Relaxed structures from a DFT study of an O vacancy near the interface of amorphous HfO2 on amorphous InGaZn4O7

They can include metastable forms and reference structures, such as a clean host or a free molecule. Learned potentials proposed many of the starting structures, and made any amorphous part.

A periodic cell (Ga11Hf40In11O156Zn44, charge +2), relaxed in r2SCAN:
262
Lattice="11 0 0 0 11 0 0 0 26.5684" pbc="T T T"
O 4.387 8.595 0.032
In 2.459 2.669 0.557
O 10.905 7.143 0.625
O 2.905 6.448 0.65
O 6.721 8.942 0.935
O 9.568 9.681 0.857
O 1.968 9.97 0.995
Zn 7.343 7.098 1.118
O 1.432 4.333 1.308
O 6.119 5.579 1.295
Zn 5.702 1.805 1.384
Zn 2.841 8.341 1.371
O 5.167 10.948 1.57
In 7.83 10.538 1.683
Zn 4.366 6.011 1.964
Zn 10.112 8.139 2.123
Zn 3.259 10.938 2.072
O 7.54 1.499 2.37
O 2.678 1.816 2.426
O 5.267 3.316 2.487
Zn 5.489 9.091 2.537
O 8.803 4.208 2.642
Zn 6.767 4.474 2.749
Ga 8.971 2.467 2.764
O 8.437 7.281 2.771
O 4.155 7.797 2.844
Zn 1.487 5.072 3.066
O 10.272 1.427 3.411
Zn 1.118 1.828 3.557
O 3.432 5.403 3.612
O 6.995 9.927 3.611
In 3.748 3.228 3.83
O 0.172 6.294 3.78
O 10.291 9.027 3.89
O 3.904 10.621 3.97
In 9.029 5.759 4.142
Zn 5.722 0.24 4.352
O 1.711 3.483 4.419
O 2.172 8.364 4.547
Zn 8.204 8.704 4.475
O 7.072 4.898 4.635
Ga 3.57 7.028 4.621
Zn 10.249 10.845 4.552
Ga 0.431 7.83 4.768
O 5.072 2.085 5.032
O 1.235 0.325 5.064
Ga 2.703 10.038 5.17
Zn 6.393 3.388 5.555
O 8.248 7.225 5.685
O 5.042 7.403 5.666
Zn 0.995 4.758 5.814
O 9.991 5.019 5.926
O 8.981 10.487 5.979
Zn 6.505 6.176 6.128
O 2.377 6.12 6.219
O 6.035 10.857 6.343
Ga 1.159 1.396 6.613
O 0.096 7.946 6.569
O 7.816 2.429 6.72
Zn 9.483 3.332 6.653
Zn 5.359 8.992 6.736
Zn 4.683 1.289 6.764
Ga 7.73 0.49 6.898
O 0.428 3.053 6.896
O 5.324 4.526 6.884
O 3.307 9.521 6.865
O 2.837 1.161 7.343
Zn 10.255 9.625 7.334
In 9.443 6.667 7.368
Zn 3.678 5.338 7.479
Zn 1.984 7.697 7.559
O 0.052 0.392 7.686
O 7.613 5.532 7.972
O 6.347 8.35 8.326
Ga 2.675 10.503 8.449
O 5.218 2.026 8.489
In 6.479 3.717 8.503
O 7.711 0.282 8.71
Zn 0.697 3.938 8.739
O 10.648 5.568 8.722
O 9.402 8.464 8.71
O 3.473 6.932 8.824
O 1.415 9.172 8.773
O 2.632 4.182 8.884
Zn 3.319 2.384 9.223
Ga 0.245 0.971 9.436
Zn 4.64 8.377 9.456
Zn 5.753 0.566 9.622
In 6.757 6.499 9.626
O 4.197 10.275 9.576
O 2.055 0.823 9.802
O 10.691 2.651 9.796
In 7.713 9.378 9.796
O 5.354 4.929 10.052
In 10.956 8.991 10.308
Zn 8.283 1.37 10.43
O 7.361 3.134 10.42
O 10.105 10.934 10.382
In 3.293 5.557 10.466
Ga 10.306 5.936 10.472
O 6.081 8.051 10.849
O 8.453 6.144 10.874
O 4.089 2.118 11.041
O 0.582 7.142 11.003
O 6.917 0.015 11.082
Zn 5.583 3.362 11.418
In 3.341 0.008 11.532
O 8.972 8.896 11.482
Zn 8.434 4.289 11.637
O 10.44 4.573 11.724
Zn 10.774 2.645 11.777
O 1.583 9.831 11.896
O 3.723 6.98 12.019
O 2.321 4.618 12.097
Zn 2.063 7.989 12.157
O 9.089 1.62 12.298
Zn 9.444 10.651 12.265
Zn 2.75 2.675 12.412
Zn 8.328 7.422 12.543
Ga 5.181 7.983 12.581
O 4.738 9.78 12.584
O 1.021 1.833 12.975
Zn 6.408 10.805 12.951
Zn 0.58 5.445 13.087
O 5.142 4.032 13.199
O 6.575 7.05 13.396
O 3.716 0.964 13.463
O 8.184 4.114 13.553
Zn 3.469 5.086 13.682
O 1.409 7.119 13.75
Zn 1.055 10.883 13.7
O 6.542 1.635 13.789
Ga 8.277 2.283 13.877
O 9.567 6.669 13.862
O 10.225 9.977 13.894
Zn 6.493 5.12 13.955
Zn 10.759 8.121 14.336
O 7.194 9.603 14.29
O 2.949 3.207 14.409
O 10.937 4.265 14.633
Zn 4.089 10.277 14.594
Hf 4.808 2.244 14.705
O 4.543 8.204 14.69
O 2.197 9.732 14.867
Hf 1.135 2.689 15.008
O 9.329 1.531 15.191
Hf 9.274 5.255 15.315
Hf 2.6 7.716 15.388
Hf 8.773 10.316 15.408
O 3.098 5.756 15.49
Hf 6.536 7.858 15.523
O 0.986 0.853 15.633
O 7.257 5.899 15.6
O 4.773 0.68 16.025
O 5.087 3.764 16.085
O 0.665 7.923 16.142
O 8.488 8.335 16.124
O 8.188 3.758 16.223
O 7.552 0.457 16.572
O 10.275 9.971 16.672
O 1.847 3.297 16.828
Hf 1.334 10.242 16.869
O 5.391 6.56 17.026
O 5.892 9.1 17.022
O 9.797 5.995 17.096
Hf 8.75 2.075 17.22
Hf 3.381 4.638 17.186
O 2.933 8.743 17.157
Hf 6.599 4.721 17.373
Hf 10.14 7.98 17.485
Hf 5.844 0.064 17.677
O 1.962 0.638 18.12
O 10.256 3.487 18.082
Hf 4.489 7.922 18.183
O 10.151 1.002 18.306
O 7.263 2.867 18.341
O 2.993 6.233 18.422
Hf 0.917 2.25 18.516
O 4.902 4.279 18.547
O 0.445 9.268 18.654
O 7.699 5.84 18.761
O 8.794 8.645 18.945
O 7.481 0.269 19.04
O 4.705 9.879 18.985
O 5.089 1.488 19.234
O 2.321 3.778 19.223
Hf 9.596 5.096 19.18
O 0.214 6.664 19.26
Hf 9.336 10.604 19.597
O 5.604 7.404 19.856
Hf 4.182 3.222 20.121
Hf 1.825 5.628 20.131
Hf 7.66 7.614 20.248
Hf 7.221 2.001 20.297
O 8.659 3.621 20.432
Hf 1.093 8.81 20.444
O 0.624 1.926 20.503
Hf 4.378 10.973 20.595
O 2.423 10.298 20.744
O 10.934 4.625 20.8
O 2.683 7.509 20.79
O 8.973 1.132 20.881
O 8.959 6.352 20.962
O 5.925 3.43 21.121
O 10.873 10.351 21.061
O 3.374 1.665 21.272
O 3.477 4.842 21.317
O 8.386 9.52 21.317
O 6.191 0.534 21.451
Hf 10.059 2.729 21.579
Hf 4.693 7.391 21.709
O 4.796 9.435 21.896
Hf 1.576 0.755 21.951
O 10.958 7.882 22.021
O 6.769 7.941 22.146
O 1.367 5.813 22.412
Hf 10.193 5.876 22.474
Hf 6.737 9.998 22.624
O 5.733 5.903 22.67
O 7.843 2.542 22.794
O 1.505 2.968 22.77
Hf 10.004 9.883 22.907
Hf 6.499 4.08 22.963
O 10.782 1.099 23.051
O 1.296 9.678 23.141
Hf 2.735 4.41 23.214
O 10.197 3.888 23.294
O 3.613 7.457 23.433
Hf 1.569 7.664 23.45
O 8.247 5.497 23.478
O 4.617 3.459 23.586
O 8.334 10.877 23.605
O 2.503 0.746 23.837
O 8.912 8.281 23.816
Hf 7.096 7.103 24.1
O 5.781 0.662 24.229
O 10.947 6.757 24.523
O 6.195 8.963 24.48
Hf 7.735 1.507 24.62
Hf 4.101 1.731 24.602
Hf 0.379 2.531 24.552
O 2.392 5.697 24.813
Zn 8.995 4.362 24.981
O 10.687 9.893 25.023
O 2.351 3.112 25.09
O 7.135 3.542 25.095
O 5.601 6.114 25.248
O 2.041 8.335 25.327
O 9.536 1.821 25.438
Hf 1.879 10.375 25.389
Hf 3.878 7.098 25.457
O 10.796 4.203 25.738
Hf 9.83 8.107 25.668
O 3.769 0.106 25.86
O 8.194 6.977 25.927
Hf 5.595 10.14 26.07
O 0.989 1.161 26.167
Zn 5.798 4.393 26.278
Zn 10.189 0.257 26.413
O 7.209 0.463 26.382
O 4.618 2.696 26.435
Hf 1.013 5.681 26.368

A periodic cell (Ga11Hf40In11O156Zn44), relaxed in r2SCAN:
262
Lattice="11 0 0 0 11 0 0 0 26.5684" pbc="T T T"
O 4.374 8.655 0.092
Zn 10.229 1.696 0.597
In 2.56 2.766 0.615
O 2.924 6.513 0.628
O 10.954 7.142 0.582
O 9.544 9.449 0.803
O 6.735 9.03 0.898
Zn 7.325 7.148 1.116
O 1.947 10 1.166
O 1.481 4.393 1.33
O 6.136 5.58 1.295
Zn 5.816 1.766 1.354
Zn 2.885 8.363 1.444
In 7.984 10.554 1.641
O 5.076 10.968 1.566
Zn 4.391 6.036 1.943
Zn 10.118 8.053 2.133
Zn 3.25 0.022 2.233
O 5.178 3.297 2.37
O 2.536 1.846 2.503
Zn 5.526 9.147 2.537
Ga 9.098 2.276 2.625
O 7.439 1.372 2.699
O 8.721 4.062 2.698
Zn 6.77 4.345 2.693
O 8.428 7.237 2.767
O 4.208 7.82 2.858
Zn 1.49 5.157 3.083
Zn 0.952 1.953 3.642
O 3.456 5.435 3.596
O 7.063 9.853 3.568
O 0.139 6.412 3.662
In 3.733 3.247 3.814
O 10.287 9.112 3.886
O 4.03 10.625 4.028
In 9.005 5.67 4.073
Zn 5.932 0.374 4.196
O 10.081 1.834 4.268
O 1.715 3.582 4.407
Zn 8.226 8.63 4.437
O 2.195 8.371 4.541
O 6.992 4.92 4.582
Ga 3.608 7.046 4.606
Zn 10.227 10.896 4.647
Ga 0.424 7.886 4.736
O 1.301 0.306 5.047
O 5.072 2.124 4.992
Ga 2.771 10.038 5.165
Zn 6.443 3.375 5.515
O 8.274 7.163 5.667
O 5.052 7.406 5.685
O 10.022 4.928 5.819
Zn 1.02 4.746 5.854
Zn 9.621 3.016 6.003
Zn 6.506 6.157 6.089
O 8.977 10.415 6.054
O 2.398 6.105 6.237
O 6.067 10.869 6.269
O 0.106 7.901 6.547
Ga 1.223 1.337 6.61
O 7.847 2.394 6.633
Zn 4.72 1.272 6.701
Zn 5.418 9.024 6.68
Ga 7.735 0.489 6.882
O 0.481 2.981 6.856
O 5.357 4.509 6.885
O 3.327 9.492 6.871
In 9.472 6.552 7.307
Zn 10.238 9.552 7.333
O 2.898 1.133 7.361
Zn 3.707 5.295 7.474
Zn 2.009 7.66 7.538
O 0.152 0.287 7.686
O 7.636 5.515 7.973
O 6.366 8.358 8.308
In 6.567 3.669 8.445
Ga 2.693 10.459 8.446
O 5.266 2.002 8.453
O 7.724 0.268 8.703
Zn 0.662 3.864 8.666
O 10.703 5.549 8.699
O 9.426 8.39 8.721
O 3.51 6.885 8.828
O 1.482 9.087 8.812
O 2.624 4.138 8.867
Zn 3.353 2.35 9.178
Ga 0.267 0.917 9.423
Zn 4.658 8.352 9.409
Zn 5.776 0.539 9.594
In 6.76 6.467 9.602
O 4.224 10.248 9.574
O 2.074 0.773 9.803
O 10.706 2.592 9.788
In 7.735 9.348 9.771
O 5.373 4.887 10.038
In 10.969 8.937 10.291
Zn 8.302 1.336 10.415
O 7.384 3.099 10.402
In 3.308 5.504 10.446
Ga 10.314 5.897 10.441
O 10.125 10.882 10.374
O 6.077 8.006 10.829
O 8.462 6.11 10.857
O 4.099 2.091 11.016
O 0.57 7.097 11.033
O 6.929 10.979 11.072
Zn 5.592 3.338 11.381
O 8.97 8.864 11.478
In 3.355 10.973 11.512
Zn 8.439 4.257 11.619
O 10.44 4.535 11.701
Zn 10.787 2.608 11.757
O 1.602 9.788 11.902
O 2.317 4.578 12.078
O 3.73 6.907 12.051
Zn 2.075 7.944 12.158
O 9.101 1.578 12.294
Zn 9.452 10.609 12.259
Zn 2.756 2.642 12.389
Zn 8.336 7.382 12.524
Ga 5.188 7.942 12.559
O 4.745 9.738 12.576
Zn 6.418 10.769 12.938
O 1.029 1.799 12.959
Zn 0.569 5.42 13.068
O 5.144 3.997 13.181
O 3.728 0.933 13.442
O 6.584 7.026 13.386
O 8.178 4.08 13.535
Zn 3.468 5.072 13.652
Zn 1.063 10.841 13.69
O 6.546 1.602 13.785
O 1.414 7.082 13.755
Ga 8.281 2.248 13.866
Zn 6.489 5.094 13.938
O 9.57 6.636 13.85
O 10.226 9.938 13.899
Zn 10.763 8.081 14.348
O 7.197 9.582 14.295
O 2.946 3.175 14.395
O 10.927 4.228 14.616
Zn 4.09 10.244 14.58
Hf 4.807 2.223 14.689
O 4.549 8.175 14.692
O 2.203 9.691 14.859
Hf 1.131 2.654 14.993
O 9.327 1.51 15.192
Hf 9.264 5.225 15.305
Hf 2.61 7.683 15.395
Hf 8.783 10.272 15.422
O 3.107 5.72 15.474
Hf 6.54 7.838 15.525
O 0.986 0.811 15.595
O 7.242 5.872 15.587
O 4.768 0.66 16.01
O 5.071 3.73 16.086
O 0.673 7.887 16.146
O 8.491 8.309 16.126
O 8.168 3.733 16.209
O 7.556 0.419 16.575
O 10.284 9.935 16.698
O 1.822 3.282 16.817
Hf 1.339 10.215 16.876
O 5.386 6.549 17.033
O 5.888 9.083 17.02
O 9.78 5.973 17.068
O 2.95 8.738 17.146
Hf 8.731 2.059 17.214
Hf 3.369 4.606 17.18
Hf 6.586 4.707 17.375
Hf 10.182 7.937 17.528
Hf 5.83 0.042 17.669
O 1.938 0.662 18.071
O 10.23 3.47 18.074
Hf 4.48 7.906 18.199
O 10.129 0.989 18.302
O 7.241 2.849 18.33
O 2.971 6.216 18.379
Hf 0.892 2.252 18.52
O 4.884 4.265 18.558
O 7.686 5.809 18.737
O 0.51 9.218 18.669
O 8.796 8.632 18.944
O 7.425 0.273 19.043
O 4.718 9.871 18.985
O 5.042 1.503 19.247
O 2.305 3.775 19.23
Hf 9.569 5.082 19.179
O 0.157 6.602 19.188
Hf 9.289 10.6 19.584
O 5.614 7.399 19.86
Hf 1.797 5.657 20.112
Hf 4.161 3.237 20.156
Hf 7.193 2.011 20.302
Hf 7.655 7.646 20.289
O 8.633 3.627 20.43
O 0.626 1.94 20.508
Hf 1.141 8.918 20.527
O 2.412 10.457 20.562
Hf 4.389 10.986 20.594
O 2.696 7.545 20.686
O 10.926 4.635 20.798
O 8.938 1.151 20.859
O 8.936 6.352 20.966
O 10.777 10.386 21.008
O 5.911 3.444 21.129
O 3.477 4.904 21.295
O 8.309 9.524 21.297
O 3.431 1.663 21.417
O 6.19 0.546 21.477
Hf 10.04 2.738 21.575
Hf 4.673 7.376 21.71
O 4.764 9.444 21.885
Hf 1.58 0.771 21.961
O 10.873 7.918 22.053
O 6.73 7.942 22.175
O 1.366 5.901 22.387
Hf 10.194 5.899 22.493
O 5.702 5.897 22.68
O 1.417 9.671 22.717
Hf 6.692 9.995 22.661
O 7.841 2.562 22.808
O 1.571 3.039 22.754
Hf 9.979 9.902 22.897
O 10.749 1.138 22.983
Hf 6.487 4.093 22.989
Hf 2.757 4.509 23.225
O 10.24 3.902 23.281
O 3.557 7.461 23.387
O 8.241 5.506 23.493
Hf 1.506 7.769 23.475
O 4.598 3.475 23.582
O 8.299 10.902 23.612
O 8.83 8.359 23.851
O 2.173 0.85 24.018
Hf 7.101 7.121 24.149
O 5.724 0.686 24.27
Hf 0.471 2.496 24.497
O 10.931 6.775 24.51
O 6.107 8.971 24.51
Hf 7.72 1.526 24.635
Hf 3.989 1.75 24.58
O 2.387 5.795 24.812
O 10.844 9.8 24.832
Zn 9.034 4.294 24.949
O 2.382 3.225 25.106
O 7.101 3.565 25.086
O 9.539 1.953 25.346
O 5.563 6.156 25.262
O 2.111 8.507 25.283
Hf 3.871 7.206 25.439
O 10.832 4.173 25.75
Hf 9.811 8.197 25.712
Hf 1.734 10.458 25.741
O 3.684 0.126 25.847
O 8.187 6.99 25.932
Hf 5.549 10.204 26.109
Zn 5.782 4.419 26.277
Hf 1.018 5.674 26.347
O 0.97 1.371 26.36
O 4.606 2.679 26.38
O 7.13 0.64 26.485

A periodic cell (Ga11Hf40In11O156Zn44, charge +1, net moment 1 μB), relaxed in r2SCAN:
262
Lattice="11 0 0 0 11 0 0 0 26.5684" pbc="T T T"
O 4.361 8.652 0.12
Zn 10.35 2.463 0.446
In 2.601 2.754 0.592
O 2.895 6.515 0.647
O 10.964 7.123 0.605
O 9.572 9.41 0.782
O 6.744 8.997 0.864
Zn 7.339 7.121 1.102
O 1.938 10.009 1.197
Zn 5.87 1.752 1.316
O 1.474 4.348 1.336
O 6.128 5.572 1.293
Zn 2.872 8.366 1.469
In 8.01 10.518 1.544
O 5.114 10.963 1.554
Zn 4.392 6.06 1.934
Zn 10.113 8.041 2.131
Zn 3.29 0.01 2.214
O 7.661 1.407 2.395
O 5.296 3.239 2.41
O 2.644 1.855 2.488
Zn 5.557 9.127 2.484
Ga 9.15 2.411 2.636
O 8.771 4.171 2.668
Zn 6.79 4.407 2.713
O 8.413 7.244 2.78
O 4.226 7.823 2.869
Zn 1.526 5.098 3.1
O 7.069 9.921 3.541
Zn 1.086 1.889 3.629
O 3.49 5.412 3.587
O 0.171 6.334 3.724
In 3.808 3.228 3.814
O 10.298 9.048 3.881
O 10.218 1.677 3.953
O 3.978 10.61 4.037
In 9.03 5.714 4.127
Zn 5.829 0.229 4.32
O 1.787 3.531 4.448
Zn 8.213 8.663 4.434
O 2.201 8.347 4.536
O 7.049 4.887 4.616
Ga 3.62 7.026 4.616
Zn 10.24 10.85 4.589
Ga 0.44 7.846 4.75
O 5.123 2.067 5.008
O 1.29 0.281 5.076
Ga 2.741 10.012 5.19
Zn 6.447 3.358 5.544
O 8.274 7.193 5.675
O 5.067 7.383 5.693
Zn 1.035 4.74 5.843
O 10.03 4.979 5.895
O 8.986 10.421 6.021
Zn 6.527 6.146 6.119
O 2.411 6.108 6.226
O 6.062 10.836 6.332
Zn 9.546 3.217 6.47
Ga 1.193 1.349 6.614
O 0.12 7.916 6.558
Zn 4.71 1.27 6.734
O 7.849 2.391 6.703
Zn 5.395 8.981 6.734
Ga 7.752 0.46 6.903
O 0.466 3.008 6.889
O 5.346 4.488 6.882
O 3.326 9.474 6.886
In 9.465 6.62 7.349
Zn 10.265 9.579 7.336
O 2.874 1.127 7.354
Zn 3.708 5.309 7.477
Zn 2.014 7.674 7.548
O 0.089 0.343 7.691
O 7.623 5.518 7.969
O 6.365 8.338 8.337
O 5.246 1.997 8.474
In 6.513 3.687 8.49
Ga 2.69 10.469 8.456
O 7.725 0.261 8.719
Zn 0.697 3.899 8.722
O 10.674 5.545 8.717
O 9.423 8.419 8.719
O 3.499 6.899 8.832
O 1.443 9.127 8.789
O 2.64 4.15 8.874
Zn 3.34 2.353 9.203
Ga 0.257 0.936 9.437
Zn 4.653 8.352 9.456
Zn 5.766 0.54 9.618
In 6.761 6.474 9.622
O 4.213 10.249 9.583
O 2.067 0.788 9.805
O 10.704 2.616 9.795
In 7.729 9.351 9.795
O 5.366 4.897 10.048
In 10.97 8.957 10.308
Zn 8.29 1.341 10.432
O 7.372 3.106 10.418
O 10.119 10.899 10.387
In 3.301 5.52 10.46
Ga 10.311 5.908 10.462
O 8.459 6.118 10.868
O 6.079 8.015 10.856
O 4.097 2.092 11.029
O 0.581 7.109 11.017
O 6.922 10.983 11.085
Zn 5.588 3.336 11.41
O 8.976 8.867 11.485
In 3.345 10.979 11.527
Zn 8.434 4.266 11.635
O 10.437 4.545 11.718
Zn 10.775 2.618 11.771
O 1.59 9.794 11.899
O 3.725 6.928 12.041
O 2.315 4.582 12.083
Zn 2.067 7.952 12.167
O 9.092 1.588 12.301
Zn 9.449 10.62 12.269
Zn 2.749 2.646 12.401
Zn 8.329 7.393 12.541
Ga 5.179 7.949 12.589
O 4.737 9.748 12.586
O 1.02 1.803 12.963
Zn 6.409 10.772 12.952
Zn 0.563 5.42 13.089
O 5.136 4.001 13.195
O 6.58 7.021 13.396
O 3.712 0.938 13.451
O 8.172 4.084 13.547
Zn 3.459 5.069 13.663
Zn 1.055 10.846 13.699
O 6.537 1.607 13.787
O 1.408 7.083 13.757
Ga 8.273 2.252 13.876
O 9.567 6.635 13.858
O 10.222 9.939 13.9
Zn 6.484 5.093 13.952
O 7.195 9.574 14.291
O 2.938 3.178 14.407
Zn 10.757 8.084 14.352
O 10.919 4.229 14.627
Zn 4.081 10.245 14.587
Hf 4.798 2.221 14.696
O 4.543 8.168 14.684
O 2.196 9.688 14.861
Hf 1.122 2.653 14.999
O 9.324 1.508 15.194
Hf 9.259 5.227 15.317
Hf 2.602 7.682 15.399
Hf 8.776 10.271 15.419
O 3.1 5.72 15.477
Hf 6.536 7.831 15.529
O 0.98 0.809 15.598
O 7.239 5.869 15.601
O 4.759 0.653 16.011
O 5.068 3.727 16.092
O 0.666 7.88 16.149
O 8.488 8.304 16.124
O 8.165 3.732 16.216
O 7.546 0.419 16.566
O 10.277 9.932 16.691
O 1.812 3.283 16.825
Hf 1.333 10.216 16.879
O 5.376 6.54 17.035
O 5.88 9.075 17.016
O 9.778 5.97 17.087
Hf 8.724 2.053 17.214
Hf 3.365 4.599 17.175
O 2.94 8.733 17.151
Hf 6.579 4.701 17.381
Hf 10.171 7.941 17.524
Hf 5.827 0.033 17.664
O 1.936 0.662 18.07
O 10.222 3.468 18.083
Hf 4.471 7.896 18.201
O 10.127 0.983 18.293
O 7.23 2.843 18.331
O 2.961 6.203 18.377
Hf 0.885 2.249 18.517
O 4.874 4.254 18.564
O 7.678 5.809 18.747
O 0.483 9.23 18.67
O 8.781 8.626 18.937
O 7.428 0.266 19.032
O 4.724 9.856 18.983
O 5.033 1.491 19.248
O 2.296 3.761 19.246
Hf 9.567 5.085 19.181
O 0.165 6.614 19.215
Hf 9.294 10.589 19.571
O 5.6 7.378 19.862
Hf 1.804 5.651 20.107
Hf 4.151 3.221 20.152
Hf 7.189 1.996 20.291
Hf 7.645 7.626 20.273
O 8.623 3.626 20.426
O 0.606 1.927 20.506
Hf 1.136 8.892 20.517
O 2.403 10.438 20.525
Hf 4.383 10.966 20.588
O 2.703 7.537 20.67
O 8.94 1.144 20.845
O 10.916 4.629 20.812
O 8.942 6.353 20.96
O 10.775 10.367 21.006
O 5.904 3.426 21.123
O 3.487 4.91 21.295
O 8.309 9.509 21.297
O 3.426 1.63 21.428
O 6.191 0.524 21.465
Hf 10.019 2.737 21.572
Hf 4.662 7.356 21.709
Hf 1.571 0.742 21.924
O 4.755 9.424 21.878
O 10.857 7.918 22.085
O 6.723 7.92 22.164
O 1.368 5.915 22.39
Hf 10.203 5.896 22.479
Hf 6.68 9.971 22.644
O 1.597 3.037 22.725
O 5.691 5.887 22.714
O 1.445 9.658 22.688
O 7.863 2.562 22.788
Hf 9.957 9.88 22.879
O 10.742 1.121 22.965
Hf 6.479 4.075 22.971
Hf 2.759 4.521 23.223
O 10.289 3.898 23.313
O 3.543 7.458 23.392
O 8.24 5.489 23.468
Hf 1.498 7.788 23.496
O 4.588 3.464 23.572
O 8.285 10.884 23.597
O 8.811 8.338 23.856
O 2.113 0.858 24.03
Hf 7.085 7.096 24.139
O 5.683 0.672 24.237
Hf 0.5 2.441 24.427
Hf 3.969 1.741 24.55
O 10.933 6.733 24.542
O 6.076 8.944 24.5
Hf 7.714 1.508 24.61
O 2.38 5.803 24.829
O 10.848 9.759 24.806
Zn 9.012 4.278 24.9
O 2.367 3.248 25.085
O 7.075 3.545 25.062
O 9.522 1.99 25.294
O 5.547 6.162 25.285
O 2.113 8.537 25.297
Hf 3.859 7.216 25.444
Hf 9.805 8.156 25.696
O 3.646 0.133 25.849
Hf 1.683 10.476 25.787
O 10.745 4.131 25.9
O 8.191 6.94 25.921
Hf 5.521 10.196 26.076
Zn 5.778 4.415 26.259
O 7.12 0.575 26.402
O 0.954 1.438 26.391
O 4.616 2.671 26.364
Hf 1.023 5.673 26.366
